Relaxed structures: Cmcm BaCu4S3(011) on P4/nmm LaOF(100)

1 cell of BaCu4S3(011) on 3 of LaOF(100), with [100] along [010]; the film is strained by +3.4% and −0.5% in the plane and −0.9% along its normal. The learned potential PET-MAD placed the film on the substrate, for up to three pairs of terminations. DFT then relaxed up to 6 Å on each side of the interface, with the rest of the substrate held and the rest of the film rigid, and the same atoms of each slab alone.

The interface (12 Ba, 48 Cu, 27 F, 27 La, 27 O and 36 S atoms), relaxed in r2SCAN+rVV10:
177
Lattice="4.0587 0 0 0 17.3914 0 0 0 56" pbc="T T F"
O 0.004 0.122 7.141
O 0.004 5.92 7.141
O 0.004 11.717 7.141
La 2.029 1.296 7.23
F 0.006 2.889 7.213
La 2.029 7.093 7.23
F 0.006 8.686 7.213
La 2.029 12.89 7.23
F 0.006 14.483 7.213
O 2.028 0.053 9.139
La 4.058 4.572 9.07
O 2.028 5.85 9.139
La 4.058 10.369 9.07
O 2.028 11.647 9.139
La 4.058 16.166 9.07
F 2.03 2.913 9.161
F 2.03 8.71 9.161
F 2.03 14.508 9.161
La 2.028 1.248 11.227
F 0 2.899 11.193
O 0 5.788 11.187
La 2.028 7.046 11.227
F 0 8.696 11.193
O 0 11.585 11.187
La 2.028 12.843 11.227
F 0 14.494 11.193
O 0 17.382 11.187
O 2.029 0 13.229
F 2.029 2.899 13.229
La 0 4.543 13.229
O 2.029 5.797 13.229
F 2.029 8.696 13.229
La 0 10.34 13.229
O 2.029 11.594 13.229
F 2.029 14.493 13.229
La 0 16.137 13.229
O 0 0 15.258
La 2.029 1.254 15.258
F 0 2.899 15.258
O 0 5.797 15.258
La 2.029 7.052 15.258
F 0 8.696 15.258
O 0 11.594 15.258
La 2.029 12.849 15.258
F 0 14.493 15.258
O 2.029 0 17.288
F 2.029 2.899 17.288
La 0 4.543 17.288
O 2.029 5.797 17.288
F 2.029 8.696 17.288
La 0 10.34 17.288
O 2.029 11.594 17.288
F 2.029 14.493 17.288
La 0 16.137 17.288
La 2.039 1.251 19.299
F 0.011 2.883 19.275
O 0.005 5.815 19.282
La 2.032 7.068 19.29
La 2.021 12.833 19.331
F 4.054 14.48 19.326
O 0.011 17.378 19.325
F 4.054 8.722 19.353
O 4.048 11.583 19.372
F 2.054 2.879 21.261
La 0.015 4.514 21.302
O 2.042 5.763 21.273
F 2.025 14.493 21.334
O 2.053 0.018 21.375
F 2.011 8.71 21.353
La 0.017 16.132 21.383
La 4.035 10.35 21.497
O 2.004 11.627 21.462
F 0.042 2.731 23.053
La 2.047 7.025 23.242
F 4.03 14.413 23.22
La 2.073 1.308 23.292
O 0.017 5.844 23.276
F 4.03 8.675 23.308
O 0.045 0.021 23.389
La 1.997 12.935 23.358
O 4.012 11.624 23.627
Cu 0.08 4.737 24.896
Cu 0.053 16.76 25.212
S 2.117 3.969 25.519
S 1.839 7.94 25.939
Ba 3.98 10.358 26.04
S 2.12 0.051 26.153
Cu 1.727 15.286 26.39
Cu 3.811 6.969 26.524
S 1.793 13.052 26.459
Cu 3.801 13.931 26.658
Ba 0.141 2.413 27.293
Cu 2.238 5.269 27.416
Cu 3.669 16.296 27.552
Cu 1.47 7.616 28.237
S 0.229 5.701 28.504
S 2.492 9.518 28.792
S 2.182 2.715 29.588
S 0.338 16.663 29.562
Cu 2.413 0.456 29.82
Cu 0.479 9.284 29.925
Cu 2.141 11.293 30.119
S 0.139 12.35 30.294
Cu 0.156 2.711 30.566
Ba 2.2 5.857 31.097
Ba 2.202 14.585 31.058
Cu 0.172 0.287 31.678
S 0.169 8.221 31.916
Cu 2.197 9.279 32.027
Cu 2.207 2.314 32.081
Cu 0.171 10.978 32.119
S 2.2 0.131 32.705
S 0.173 3.627 32.651
S 0.174 14.515 33.532
S 2.202 11.022 33.589
Cu 2.199 3.68 34.135
Cu 0.172 5.368 34.217
Cu 0.173 12.339 34.175
S 2.201 6.421 34.325
Cu 2.204 14.367 34.561
Ba 0.172 8.785 35.139
Ba 0.171 0.057 35.177
Cu 2.201 11.878 35.758
S 2.198 2.421 35.997
Cu 0.167 3.478 36.108
Cu 2.201 5.177 36.2
Cu 0.177 13.905 36.161
S 2.202 15.218 36.732
S 0.171 11.722 36.786
S 2.203 8.714 37.612
S 0.172 5.222 37.67
Cu 0.17 15.271 38.215
Cu 2.203 6.539 38.256
Cu 2.201 16.959 38.297
S 0.172 0.621 38.406
Cu 0.174 8.567 38.642
Ba 2.202 2.984 39.219
Ba 2.2 11.648 39.258
Cu 0.172 6.077 39.839
S 0.169 14.012 40.077
Cu 2.207 8.104 40.242
Cu 2.197 15.069 40.189
Cu 0.171 16.768 40.281
S 0.173 9.417 40.812
S 2.2 5.921 40.867
S 0.174 2.914 41.693
S 2.202 16.813 41.751
Cu 0.173 0.738 42.336
Cu 2.199 9.471 42.296
Cu 0.172 11.159 42.378
S 2.201 12.212 42.486
Cu 2.204 2.766 42.723
Ba 0.171 5.847 43.338
Ba 0.172 14.575 43.3
Cu 2.201 0.277 43.92
S 2.133 8.105 44.085
Cu 0.113 9.202 44.202
Cu 0.501 2.286 44.386
Cu 1.78 11.339 44.509
S 2.123 3.827 44.851
S 0.13 0.196 45.021
S 3.946 10.941 45.681
S 2.209 14.429 45.66
Cu 3.374 2.901 46.396
Cu 1.903 5.437 46.563
Cu 2.402 12.467 46.758
Cu 0.209 14.341 46.776
S 3.991 6.52 47.019
Ba 1.975 9.027 47.096
Ba 2.139 17.071 47.43
Cu 1.72 3.211 48.15
Cu 3.817 4.672 48.093
S 3.77 2.476 48.581
Cu 0.155 12.576 48.74
S 2.175 11.649 48.886
Cu 2.177 14.031 48.859
S 0.138 15.175 48.91

The strained slab of Cmcm BaCu4S3(011) alone (12 Ba, 48 Cu and 36 S atoms), relaxed in r2SCAN+rVV10:
96
Lattice="4.0587 0 0 0 17.3914 0 0 0 38.4" pbc="T T F"
S 2.329 5.239 7.485
Cu 0.292 6.391 7.562
S 0.276 8.79 7.556
Cu 2.299 7.907 7.723
S 2.619 0.592 7.843
Cu 0.604 17.186 8.146
Cu 2.578 15.793 8.385
Ba 0.327 3.365 8.907
Ba 0.451 11.378 9.314
S 2.466 13.926 9.434
Cu 2.233 6.085 9.624
Cu 0.074 7.936 9.688
Cu 0.481 15.026 9.816
Cu 3.128 0.202 10.008
S 0.231 5.947 10.742
S 2.521 9.483 10.74
S 2.358 2.798 11.381
S 0.283 16.626 11.561
Cu 0.589 9.175 11.924
Cu 1.964 0.715 12.045
Cu 2.32 11.198 12.244
S 0.293 12.324 12.322
Cu 0.303 2.766 12.476
Ba 2.252 5.835 13.1
Ba 2.254 14.562 13.062
Cu 0.224 0.264 13.682
S 0.221 8.199 13.92
Cu 2.249 9.256 14.031
Cu 2.259 2.292 14.084
Cu 0.224 10.955 14.123
S 2.253 0.109 14.709
S 0.225 3.604 14.655
S 0.226 14.492 15.536
S 2.254 11 15.593
Cu 2.251 3.658 16.139
Cu 0.224 5.346 16.221
Cu 0.226 12.317 16.179
S 2.253 6.399 16.329
Cu 2.256 14.345 16.565
Ba 0.225 8.762 17.142
Ba 0.223 0.034 17.181
Cu 2.253 11.855 17.762
S 2.251 2.398 18.001
Cu 0.219 3.456 18.112
Cu 2.253 5.155 18.204
Cu 0.23 13.882 18.165
S 2.254 15.195 18.736
S 0.223 11.699 18.79
S 2.256 8.692 19.616
S 0.225 5.199 19.674
Cu 0.222 15.249 20.219
Cu 2.255 6.516 20.259
Cu 2.253 16.937 20.301
S 0.224 0.598 20.41
Cu 0.227 8.544 20.646
Ba 2.254 2.962 21.223
Ba 2.252 11.625 21.262
Cu 0.224 6.055 21.843
S 0.221 13.989 22.081
Cu 2.259 8.082 22.245
Cu 2.249 15.047 22.192
Cu 0.224 16.746 22.284
S 0.225 9.395 22.816
S 2.253 5.899 22.87
S 0.226 2.891 23.697
S 2.254 16.79 23.754
Cu 0.226 0.716 24.34
Cu 2.251 9.448 24.3
Cu 0.224 11.136 24.382
S 2.253 12.189 24.49
Cu 2.256 2.744 24.727
Ba 0.223 5.825 25.342
Ba 0.225 14.553 25.304
Cu 2.253 0.254 25.924
S 2.185 8.082 26.089
Cu 0.165 9.18 26.206
Cu 0.553 2.263 26.39
Cu 1.833 11.317 26.513
S 2.175 3.805 26.855
S 0.182 0.173 27.024
S 3.998 10.918 27.684
S 2.261 14.407 27.664
Cu 3.427 2.879 28.4
Cu 1.956 5.414 28.567
Cu 2.454 12.444 28.762
Cu 0.261 14.319 28.779
S 4.043 6.497 29.023
Ba 2.027 9.005 29.1
Ba 2.192 17.049 29.434
Cu 3.87 4.649 30.096
Cu 1.772 3.188 30.154
S 3.822 2.453 30.584
Cu 0.207 12.554 30.744
S 2.228 11.627 30.889
Cu 2.23 14.008 30.863
S 0.191 15.153 30.914
